Relaxed structures from a DFT study of these cases:
- (ethylcyclopentadienyl)(pyrrolyl)ruthenium adsorbed on a full inhibitor layer of bis(dimethylamino)dimethylsilane (bound by SiMe2(NMe2)2 + H* → SiC4H12N* + C2H7N; 0.7 per nm²) on methylated amorphous SiO2 (a model of SiOCH), with 2.8 Si-CH3 and 1.4 OH per nm²
- the reaction O-H* + Ru(EtCp)(NC4H4) → O-Ru(EtCp)* + pyrrole (Ru(EtCp)(NC4H4) = (ethylcyclopentadienyl)(pyrrolyl)ruthenium) at a full inhibitor layer of bis(dimethylamino)dimethylsilane (bound by SiMe2(NMe2)2 + H* → SiC4H12N* + C2H7N; 0.7 per nm²) on methylated amorphous SiO2 (a model of SiOCH), with 2.8 Si-CH3 and 1.4 OH per nm²
- the reaction O-[C4H12NSi]* + Ru(EtCp)(NC4H4) → O-Ru(NC4H4)* + [C4H12NSi]EtCp (Ru(EtCp)(NC4H4) = (ethylcyclopentadienyl)(pyrrolyl)ruthenium) at a full inhibitor layer of bis(dimethylamino)dimethylsilane (bound by SiMe2(NMe2)2 + H* → SiC4H12N* + C2H7N; 0.7 per nm²) on methylated amorphous SiO2 (a model of SiOCH), with 2.8 Si-CH3 and 1.4 OH per nm²

They can include metastable forms and reference structures, such as a clean host or a free molecule. Learned potentials proposed many of the starting structures, and made any amorphous part.

A slab (C15H39NO56RuSi30), relaxed in r2SCAN+rVV10 with the first 34 atoms held:
142
Lattice="12.0481 0 0 -0.1842 12.0409 0 0 0 27.5" pbc="T T F"
H 6.495 8.504 6
H 1.397 2.37 6.221
H 5.891 4.253 6.189
H 11.44 11.547 6.235
O 0.269 11.591 6.618
O 0.771 2.226 6.933
O 8.161 3.645 7.092
H 10.633 4.226 7.212
Si 6.606 3.958 7.436
Si 6.571 8.685 7.449
Si 0.771 0.764 7.654
O 7.192 10.182 7.743
H 2.94 4.14 7.884
Si 9.444 3.98 8.027
O 5.941 2.668 8.148
O 7.549 7.546 8.092
O 5.076 8.57 8.086
O 2.237 0.405 8.21
O 6.488 5.182 8.481
O 9.145 0.083 8.704
O 11.695 0.874 8.784
O 9.067 5.368 8.81
O 3.884 10.753 8.875
O 9.703 2.679 8.951
Si 7.654 6.183 8.968
Si 7.948 10.878 9
Si 3.326 0.06 9.347
Si 10.2 1.178 9.301
Si 4.285 9.267 9.312
O 8.806 9.659 9.647
O 2.968 8.441 9.835
O 6.863 11.426 10.101
O 5.329 9.28 10.562
O 2.308 11.819 10.685
Si 3.03 4.282 9.318
O 3.069 5.879 9.436
O 4.475 1.159 9.663
Si 5.368 2.51 9.662
O 4.388 3.737 10.002
O 1.817 3.543 10.102
O 7.321 6.384 10.541
Si 2.863 7.008 10.538
O 6.543 2.642 10.777
O 10.349 1.095 10.904
O 1.389 6.744 11.161
Si 9.18 9.475 11.214
O 11.762 3.261 11.53
O 10.655 10.007 11.529
Si 1.329 3.278 11.627
O 4.12 7.037 11.578
O 9.013 7.947 11.645
O 9.064 3.2 11.716
Si 7.093 11.499 11.731
Si 10.464 2.379 11.897
Si 4.994 8.384 11.917
O 7.937 0.889 12.037
Si 7.63 2.471 11.964
Si 7.713 7.032 11.968
Si 1.961 0.256 12.125
O 8.146 10.346 12.1
O 1.961 1.891 12.216
O 0.272 11.803 12.342
O 1.787 4.554 12.548
O 6.424 7.911 12.497
Si 1.173 6.071 12.621
Si 11.366 10.613 12.844
O 5.896 11.339 12.824
O 4.066 9.234 12.934
H 4.752 4.832 13.04
O 8.128 6.019 13.142
O 11.727 5.97 13.227
O 2.658 11.524 13.235
O 10.692 1.888 13.41
O 7.146 2.895 13.453
O 0.133 9.362 13.469
O 1.891 7.178 13.581
O 10.316 11.301 13.885
Si 3.308 10.232 13.969
C 4.449 4.897 14.075
H 9.967 8.357 14.124
H 8.301 8.902 14.125
Si 1.069 8.371 14.348
Si 10.227 0.764 14.472
H 4.468 7.111 14.484
Si 5.841 11.456 14.485
H 4.167 2.743 14.644
C 9.012 8.268 14.642
Si 8.551 6.484 14.69
O 8.66 1.04 14.769
Si 7.341 2.01 14.823
C 4.316 6.106 14.841
O 6.071 0.993 14.89
C 4.132 3.785 14.926
Si 11.53 6.027 14.878
O 2.256 9.36 14.866
O 4.4 10.865 14.961
O 9.969 5.768 15.139
O 0.076 7.533 15.34
H 8.079 10.647 15.25
H 0.006 3.732 15.482
H 1.486 4.707 15.464
H 6.791 9.459 15.525
C 7.036 10.52 15.511
H 1.56 1.76 15.656
C 0.429 4.708 15.735
Ru 5.795 4.911 15.661
O 7.433 6.026 15.713
H 9.151 8.651 15.653
H 3.053 0.825 15.828
O 11.071 0.969 15.818
C 3.832 4.299 16.217
C 3.953 5.736 16.186
C 2.136 1.132 16.339
C 7.481 3.038 16.347
H 8.239 3.821 16.285
H 4.377 8.533 16.449
H 6.883 10.902 16.527
H 11.037 9.857 16.565
H 6.502 3.438 16.739
N 1.183 12.002 16.732
H 0.361 4.836 16.818
Si 11.744 0.181 17.099
H 3.593 3.717 17.095
H 2.881 10.818 17.077
H 2.429 1.749 17.205
H 7.771 2.364 17.161
C 3.707 6.662 17.33
H 2.649 6.958 17.308
H 5.645 7.627 17.284
C 4.589 7.906 17.316
C 10.756 10.566 17.347
H 9.667 10.673 17.323
C 1.959 11.113 17.584
H 1.397 10.203 17.801
H 4.413 8.513 18.206
H 3.851 6.106 18.262
H 11.014 10.123 18.312
H 11.866 2.298 18.364
H 2.24 11.582 18.542
C 11.461 1.302 18.56
H 10.396 1.417 18.777
H 11.943 0.915 19.461

A slab (C8H31NO56Si30), relaxed in r2SCAN+rVV10 with the first 34 atoms held:
126
Lattice="12.0481 0 0 -0.1842 12.0409 0 0 0 27.5" pbc="T T F"
H 6.495 8.504 6
H 1.397 2.37 6.221
H 5.891 4.253 6.189
H 11.44 11.547 6.235
O 0.269 11.591 6.618
O 0.771 2.226 6.933
O 8.161 3.645 7.092
H 10.633 4.226 7.212
Si 6.606 3.958 7.436
Si 6.571 8.685 7.449
Si 0.771 0.764 7.654
O 7.192 10.182 7.743
H 2.94 4.14 7.884
Si 9.444 3.98 8.027
O 5.941 2.668 8.148
O 7.549 7.546 8.092
O 5.076 8.57 8.086
O 2.237 0.405 8.21
O 6.488 5.182 8.481
O 9.145 0.083 8.704
O 11.695 0.874 8.784
O 9.067 5.368 8.81
O 3.884 10.753 8.875
O 9.703 2.679 8.951
Si 7.654 6.183 8.968
Si 7.948 10.878 9
Si 3.326 0.06 9.347
Si 10.2 1.178 9.301
Si 4.285 9.267 9.312
O 8.806 9.659 9.647
O 2.968 8.441 9.835
O 6.863 11.426 10.101
O 5.329 9.28 10.562
O 2.308 11.819 10.685
Si 3.016 4.3 9.331
O 3.012 5.895 9.471
O 4.473 1.164 9.663
Si 5.367 2.515 9.67
O 4.384 3.746 9.989
O 1.802 3.603 10.151
O 7.301 6.467 10.514
Si 2.847 7.025 10.583
O 6.537 2.631 10.81
O 10.325 1.086 10.904
Si 9.201 9.483 11.214
O 1.406 6.789 11.294
O 11.728 3.258 11.541
O 10.678 10.03 11.484
O 4.132 7.035 11.587
Si 1.299 3.315 11.665
O 9.017 7.969 11.72
Si 7.092 11.47 11.714
Si 10.469 2.33 11.93
O 9.044 3.155 11.874
Si 7.671 7.094 11.949
Si 4.968 8.403 11.918
Si 7.58 2.414 12.037
Si 2.003 0.295 12.13
O 7.936 0.849 12.056
O 8.173 10.351 12.097
O 1.971 1.929 12.209
O 0.311 11.841 12.331
O 6.408 7.968 12.518
O 1.681 4.571 12.649
O 5.863 11.277 12.746
Si 1.152 6.119 12.757
Si 11.436 10.61 12.787
O 3.98 9.256 12.866
O 7.992 5.959 13.026
O 0.29 9.362 13.274
O 2.732 11.616 13.261
O 10.77 1.817 13.419
O 11.692 6.121 13.363
O 7.075 2.758 13.54
H 9.219 3.897 13.739
O 1.924 7.166 13.748
O 10.408 11.239 13.889
Si 3.353 10.281 13.958
Si 1.135 8.484 14.342
Si 5.962 11.255 14.411
Si 10.326 0.698 14.506
O 9.175 4.29 14.62
Si 8.492 5.777 14.566
H 7.054 9.119 14.703
H 8.272 10.386 14.727
O 8.771 0.995 14.816
O 6.219 0.734 14.939
Si 7.385 1.86 14.907
Si 11.281 6.502 14.932
O 9.691 6.829 14.939
O 2.277 9.484 14.88
O 4.526 10.723 14.95
H 2.343 1.382 15.094
H 1.284 2.791 15.13
C 7.266 10.132 15.05
H 6.227 5.448 15.427
O 0.047 7.872 15.372
C 7.09 6.046 15.721
H 6.796 7.097 15.688
O 11.168 0.877 15.846
C 1.767 2.035 15.753
H 11.352 4.216 15.829
H 0.826 5.085 16.125
C 11.785 5.177 16.103
H 7.233 10.134 16.143
H 2.473 2.554 16.406
C 7.266 2.765 16.498
H 6.353 3.358 16.556
Si 0.497 1.087 16.724
H 8.123 3.405 16.688
H 7.349 5.806 16.752
H 3.137 0.071 17.031
H 11.458 5.43 17.114
N 0.924 11.558 17.069
H 7.215 2.007 17.283
H 2.656 10.399 17.299
H 11.072 10.686 17.268
H 0.373 9.56 17.404
C 2.292 11.404 17.532
C 0.036 10.57 17.658
H 11.564 2.973 18.015
C 12.006 2.004 18.253
H 2.387 11.552 18.62
H 11.26 1.423 18.801
H -0.005 10.642 18.757
H 0.803 2.178 18.925

A slab (C19H44N2O56RuSi30), relaxed in r2SCAN+rVV10 with the first 34 atoms held:
152
Lattice="12.0481 0 0 -0.1842 12.0409 0 0 0 27.5" pbc="T T F"
H 6.495 8.504 6
H 1.397 2.37 6.221
H 5.891 4.253 6.189
H 11.44 11.547 6.235
O 0.269 11.591 6.618
O 0.771 2.226 6.933
O 8.161 3.645 7.092
H 10.633 4.226 7.212
Si 6.606 3.958 7.436
Si 6.571 8.685 7.449
Si 0.771 0.764 7.654
O 7.192 10.182 7.743
H 2.94 4.14 7.884
Si 9.444 3.98 8.027
O 5.941 2.668 8.148
O 7.549 7.546 8.092
O 5.076 8.57 8.086
O 2.237 0.405 8.21
O 6.488 5.182 8.481
O 9.145 0.083 8.704
O 11.695 0.874 8.784
O 9.067 5.368 8.81
O 3.884 10.753 8.875
O 9.703 2.679 8.951
Si 7.654 6.183 8.968
Si 7.948 10.878 9
Si 3.326 0.06 9.347
Si 10.2 1.178 9.301
Si 4.285 9.267 9.312
O 8.806 9.659 9.647
O 2.968 8.441 9.835
O 6.863 11.426 10.101
O 5.329 9.28 10.562
O 2.308 11.819 10.685
Si 3.014 4.3 9.327
O 3.021 5.896 9.456
O 4.469 1.164 9.657
Si 5.36 2.514 9.665
O 4.38 3.746 9.988
O 1.798 3.606 10.145
O 7.319 6.452 10.523
Si 2.848 7.021 10.57
O 6.521 2.616 10.804
O 10.32 1.091 10.903
Si 9.194 9.492 11.221
O 1.396 6.788 11.258
O 11.719 3.268 11.518
O 10.657 10.06 11.528
O 4.129 7.029 11.58
Si 1.288 3.32 11.658
O 9.022 7.974 11.723
Si 7.089 11.482 11.712
O 9.013 3.186 11.791
Si 10.435 2.366 11.897
Si 4.975 8.391 11.913
Si 7.576 2.428 12.021
Si 7.69 7.079 11.958
Si 1.994 0.3 12.129
O 7.93 0.858 12.078
O 8.151 10.348 12.099
O 1.965 1.936 12.206
O 0.299 11.861 12.347
O 6.411 7.941 12.517
O 1.671 4.584 12.634
Si 1.14 6.131 12.725
O 5.843 11.28 12.723
Si 11.388 10.67 12.836
O 3.993 9.245 12.869
O 8.042 5.96 13.05
O 11.681 6.139 13.332
O 2.721 11.607 13.257
O 10.659 1.911 13.408
O 0.212 9.419 13.385
O 7.072 2.791 13.517
O 1.905 7.2 13.698
Si 3.353 10.274 13.946
O 10.365 11.34 13.917
H 9.357 3.841 13.971
Si 1.119 8.488 14.355
Si 5.958 11.268 14.383
Si 10.321 0.815 14.562
Si 8.492 5.787 14.607
H 7.119 9.16 14.626
H 8.281 10.476 14.749
O 9.076 4.267 14.789
O 6.213 0.749 14.892
O 8.757 1.105 14.933
Si 7.338 1.918 14.905
Si 11.324 6.448 14.931
O 2.283 9.478 14.879
O 4.526 10.733 14.939
O 9.736 6.785 14.981
C 7.277 10.163 15.024
H 6.168 5.697 15.386
O 0.083 7.814 15.405
H 11.6 4.082 15.58
H 1.584 0.182 15.741
H 3.88 1.405 15.688
C 7.087 6.176 15.725
H 6.921 7.255 15.722
O 11.298 1.111 15.761
H 0.948 5.07 16.022
C 11.903 5.051 15.978
H 2.421 2.325 16.093
H 7.205 10.119 16.115
H 11.509 10.351 16.061
H 6.204 3.606 16.234
C 3.424 2.054 16.439
C 6.988 2.876 16.437
H 4.015 2.97 16.49
C 1.12 11.803 16.695
H 7.846 3.405 16.839
H 7.282 5.874 16.754
C 0.06 10.82 16.826
H 10.016 2.962 17.048
H 11.542 5.124 17.006
H 6.592 2.191 17.19
H 4.827 11.265 17.269
Ru 11.623 0.563 17.665
H 2.752 10.9 17.83
H 6.353 11.972 17.788
C 10.261 2.378 17.923
C 2.034 11.743 17.892
H 8.616 0.853 18.039
Si 3.308 1.259 18.125
C 5.36 11.65 18.138
C -0.075 10.606 18.224
C 9.529 1.266 18.432
N 11.372 2.69 18.661
H 11.253 9.958 18.705
N 4.823 0.698 18.758
H 5.518 10.817 18.84
H 1.7 2.934 18.939
C 0.922 11.404 18.873
C 2.672 2.577 19.287
H 3.358 3.428 19.253
C 10.322 0.782 19.485
H 6.521 1.674 19.559
C 11.452 1.671 19.573
C 5.546 1.267 19.87
H 9.933 11.975 20.12
H 3.154 10.54 20.223
H 0.182 1.667 20.318
H 4.983 2.073 20.336
H 2.583 2.27 20.33
H 1.888 9.309 20.315
C 1.149 11.36 20.35
H 5.75 0.507 20.64
H 1.7 0.28 20.715
C 2.196 10.29 20.682
H 0.213 11.145 20.875
H 2.344 10.222 21.761

A slab (C8H23NO56RuSi29), relaxed in r2SCAN+rVV10 with the first 34 atoms held:
118
Lattice="12.0481 0 0 -0.1842 12.0409 0 0 0 27.5" pbc="T T F"
H 6.495 8.504 6
H 1.397 2.37 6.221
H 5.891 4.253 6.189
H 11.44 11.547 6.235
O 0.269 11.591 6.618
O 0.771 2.226 6.933
O 8.161 3.645 7.092
H 10.633 4.226 7.212
Si 6.606 3.958 7.436
Si 6.571 8.685 7.449
Si 0.771 0.764 7.654
O 7.192 10.182 7.743
H 2.94 4.14 7.884
Si 9.444 3.98 8.027
O 5.941 2.668 8.148
O 7.549 7.546 8.092
O 5.076 8.57 8.086
O 2.237 0.405 8.21
O 6.488 5.182 8.481
O 9.145 0.083 8.704
O 11.695 0.874 8.784
O 9.067 5.368 8.81
O 3.884 10.753 8.875
O 9.703 2.679 8.951
Si 7.654 6.183 8.968
Si 7.948 10.878 9
Si 3.326 0.06 9.347
Si 10.2 1.178 9.301
Si 4.285 9.267 9.312
O 8.806 9.659 9.647
O 2.968 8.441 9.835
O 6.863 11.426 10.101
O 5.329 9.28 10.562
O 2.308 11.819 10.685
Si 3.019 4.302 9.331
O 3.02 5.897 9.469
O 4.469 1.163 9.656
Si 5.364 2.51 9.667
O 4.387 3.745 9.99
O 1.804 3.609 10.151
O 7.312 6.456 10.519
Si 2.846 7.025 10.582
O 6.525 2.593 10.815
O 10.33 1.094 10.903
Si 9.206 9.481 11.211
O 1.398 6.791 11.281
O 11.729 3.273 11.538
O 10.679 10.044 11.479
O 4.129 7.036 11.588
Si 1.302 3.328 11.668
O 9.027 7.965 11.715
Si 7.101 11.469 11.713
O 9.021 3.18 11.788
Si 10.445 2.369 11.895
Si 4.971 8.401 11.92
Si 7.59 2.41 12.025
Si 7.684 7.086 11.953
Si 2.007 0.304 12.133
O 7.953 0.841 12.098
O 8.171 10.34 12.093
O 1.972 1.94 12.208
O 0.31 11.861 12.35
O 6.413 7.956 12.514
O 1.685 4.589 12.645
O 5.863 11.264 12.729
Si 1.15 6.137 12.753
Si 11.398 10.653 12.792
O 3.988 9.253 12.873
O 8.023 5.964 13.043
O 2.747 11.624 13.252
O 10.654 1.902 13.414
O 11.697 6.119 13.378
O 0.213 9.407 13.352
O 7.116 2.773 13.53
O 1.909 7.216 13.719
O 10.316 11.327 13.819
H 9.295 3.885 13.934
Si 3.363 10.292 13.956
Si 1.118 8.512 14.358
Si 5.986 11.236 14.391
Si 10.344 0.764 14.516
Si 8.479 5.822 14.603
H 7.187 9.138 14.59
O 9.077 4.306 14.773
H 8.313 10.468 14.787
O 6.298 0.712 14.898
O 2.267 9.519 14.876
O 4.549 10.727 14.941
Si 7.332 1.948 14.952
Si 11.303 6.491 14.955
O 9.716 6.835 14.955
C 7.306 10.131 15.024
O 8.837 1.209 15.123
O 0.075 7.852 15.405
H 6.186 5.636 15.45
H 6.829 7.269 15.625
C 7.073 6.209 15.718
O 11.232 0.867 15.832
H 11.357 4.186 15.854
H 0.848 5.036 16.089
C 11.809 5.145 16.104
H 7.207 10.053 16.109
H 5.863 3.38 16.198
C 6.838 2.933 16.407
H 7.539 3.716 16.671
H 7.307 6.018 16.766
H 11.522 5.408 17.126
Ru 9.899 1.361 17.207
H 6.734 2.266 17.263
H 9.166 3.803 18.468
C 9.492 2.792 18.659
H 11.751 2.891 18.69
C 10.847 2.312 18.8
N 8.573 1.782 18.864
C 9.323 0.638 19.065
C 10.737 0.92 19.069
H 11.539 0.212 19.207
H 8.652 11.732 19.242
